Relaxed structures: BaAu2SiSe4

In BaAu2SiSe4, every Ba atom was replaced by Ca or Pb. Each began in the structure of BaAu2SiSe4, and the atoms and the lattice relaxed within its symmetry.

BaAu2SiSe4 (I222), relaxed in PBEsol (our DFT code):
{"group": "I222", "cell": {"a": 6.586, "b": 7.758, "c": 8.246}, "sites": [["Au", "4j", 0, 0.5, 0.1745], ["Ba", "2a", 0, 0, 0], ["Se", "8k", 0.1926, 0.1776, 0.6628], ["Si", "2c", 0, 0, 0.5]]}

BaAu2SiSe4 (I222), relaxed in LAK (VASP):
{"group": "I222", "cell": {"a": 6.637, "b": 8.372, "c": 8.524}, "sites": [["Au", "4h", 0, 0.1837, 0.5], ["Ba", "2a", 0, 0, 0], ["Se", "8k", 0.1924, 0.3391, 0.1617], ["Si", "2d", 0, 0.5, 0]]}

BaAu2SiSe4 (I222), relaxed in MS0 (VASP):
{"group": "I222", "cell": {"a": 6.556, "b": 8.19, "c": 8.395}, "sites": [["Au", "4j", 0, 0.5, 0.1716], ["Ba", "2a", 0, 0, 0], ["Se", "8k", 0.194, 0.1661, 0.6613], ["Si", "2c", 0, 0, 0.5]]}

BaAu2SiSe4 (I222), relaxed in optB88-vdW (CP2K):
{"group": "I222", "cell": {"a": 6.717, "b": 7.982, "c": 8.41}, "sites": [["Au", "4j", 0, 0.5, 0.1749], ["Ba", "2a", 0, 0, 0], ["Se", "8k", 0.1906, 0.175, 0.6616], ["Si", "2c", 0, 0, 0.5]]}

CaAu2SiSe4 (I222), relaxed in r2SCAN (our DFT code):
{"group": "I222", "cell": {"a": 6.501, "b": 7.124, "c": 9.162}, "sites": [["Au", "4h", 0, 0.2126, 0.5], ["Ca", "2a", 0, 0, 0], ["Se", "8k", 0.1931, 0.3124, 0.1526], ["Si", "2d", 0, 0.5, 0]]}

CaAu2SiSe4 (I222), relaxed in MS0 (VASP):
{"group": "I222", "cell": {"a": 6.437, "b": 7.229, "c": 9.457}, "sites": [["Au", "4h", 0, 0.2058, 0.5], ["Ca", "2a", 0, 0, 0], ["Se", "8k", 0.194, 0.313, 0.147], ["Si", "2d", 0, 0.5, 0]]}

CaAu2SiSe4 (I222), relaxed in optB88-vdW (CP2K):
{"group": "I222", "cell": {"a": 6.562, "b": 7.086, "c": 9.086}, "sites": [["Au", "4h", 0, 0.2192, 0.5], ["Ca", "2a", 0, 0, 0], ["Se", "8k", 0.1916, 0.3096, 0.1581], ["Si", "2d", 0, 0.5, 0]]}

PbAu2SiSe4 (I222), unstable to distortion according to a learned potential, relaxed in PBEsol (our DFT code) (doubtful: it relaxed to a cell whose proportions differ from the given one's by over 8%):
{"group": "I222", "cell": {"a": 6.513, "b": 7.383, "c": 8.419}, "sites": [["Au", "4h", 0, 0.1966, 0.5], ["Pb", "2a", 0, 0, 0], ["Se", "8k", 0.1949, 0.3202, 0.167], ["Si", "2d", 0, 0.5, 0]]}

PbAu2SiSe4 (I222), unstable to distortion according to a learned potential, relaxed in r2SCAN (our DFT code):
{"group": "I222", "cell": {"a": 6.536, "b": 7.414, "c": 8.985}, "sites": [["Au", "4h", 0, 0.2001, 0.5], ["Pb", "2a", 0, 0, 0], ["Se", "8k", 0.1941, 0.3207, 0.1553], ["Si", "2d", 0, 0.5, 0]]}

PbAu2SiSe4 (I222), unstable to distortion according to a learned potential, relaxed in LAK (VASP):
{"group": "I222", "cell": {"a": 6.603, "b": 7.574, "c": 9.379}, "sites": [["Au", "4h", 0, 0.2054, 0.5], ["Pb", "2a", 0, 0, 0], ["Se", "8k", 0.1929, 0.3219, 0.1482], ["Si", "2d", 0, 0.5, 0]]}

PbAu2SiSe4 (I222), unstable to distortion according to a learned potential, relaxed in MS0 (VASP):
{"group": "I222", "cell": {"a": 6.458, "b": 7.392, "c": 9.492}, "sites": [["Au", "4h", 0, 0.1979, 0.5], ["Pb", "2a", 0, 0, 0], ["Se", "8k", 0.1956, 0.3192, 0.1467], ["Si", "2d", 0, 0.5, 0]]}

PbAu2SiSe4 (I222), unstable to distortion according to a learned potential, relaxed in optB88-vdW (CP2K) (doubtful: it relaxed to a cell whose proportions differ from the given one's by over 8%):
{"group": "I222", "cell": {"a": 6.64, "b": 7.562, "c": 8.79}, "sites": [["Au", "4h", 0, 0.1971, 0.5], ["Pb", "2a", 0, 0, 0], ["Se", "8k", 0.1925, 0.322, 0.1619], ["Si", "2d", 0, 0.5, 0]]}

PbAu2SiSe4 (I222), held on the lattice of BaAu2SiSe4, relaxed in HSE06 (our DFT code):
{"group": "I222", "cell": {"a": 6.602, "b": 8.194, "c": 8.329}, "sites": [["Au", "4j", 0, 0.5, 0.1776], ["Pb", "2a", 0, 0, 0], ["Se", "8k", 0.1887, 0.1611, 0.6712], ["Si", "2c", 0, 0, 0.5]]}

PbAu2SiSe4 (I222), held on the lattice of BaAu2SiSe4, relaxed in PBEsol (our DFT code):
{"group": "I222", "cell": {"a": 6.586, "b": 7.758, "c": 8.246}, "sites": [["Au", "4j", 0, 0.5, 0.1738], ["Pb", "2a", 0, 0, 0], ["Se", "8k", 0.1907, 0.1741, 0.6707], ["Si", "2c", 0, 0, 0.5]]}

PbAu2SiSe4 (I222), held on the lattice of BaAu2SiSe4, relaxed in r2SCAN (our DFT code):
{"group": "I222", "cell": {"a": 6.61, "b": 8.09, "c": 8.332}, "sites": [["Au", "4j", 0, 0.5, 0.1753], ["Pb", "2a", 0, 0, 0], ["Se", "8k", 0.1896, 0.1647, 0.6701], ["Si", "2c", 0, 0, 0.5]]}

PbAu2SiSe4 (I222), held on the lattice of BaAu2SiSe4, relaxed in MS0 (VASP):
{"group": "I222", "cell": {"a": 6.556, "b": 8.193, "c": 8.394}, "sites": [["Au", "4j", 0, 0.5, 0.1716], ["Pb", "2a", 0, 0, 0], ["Se", "8k", 0.1907, 0.1604, 0.6715], ["Si", "2c", 0, 0, 0.5]]}

PbAu2SiSe4 (I222), held on the lattice of BaAu2SiSe4, relaxed in optB88-vdW (CP2K):
{"group": "I222", "cell": {"a": 6.715, "b": 7.985, "c": 8.408}, "sites": [["Au", "4j", 0, 0.5, 0.1742], ["Pb", "2a", 0, 0, 0], ["Se", "8k", 0.1887, 0.1717, 0.6688], ["Si", "2c", 0, 0, 0.5]]}
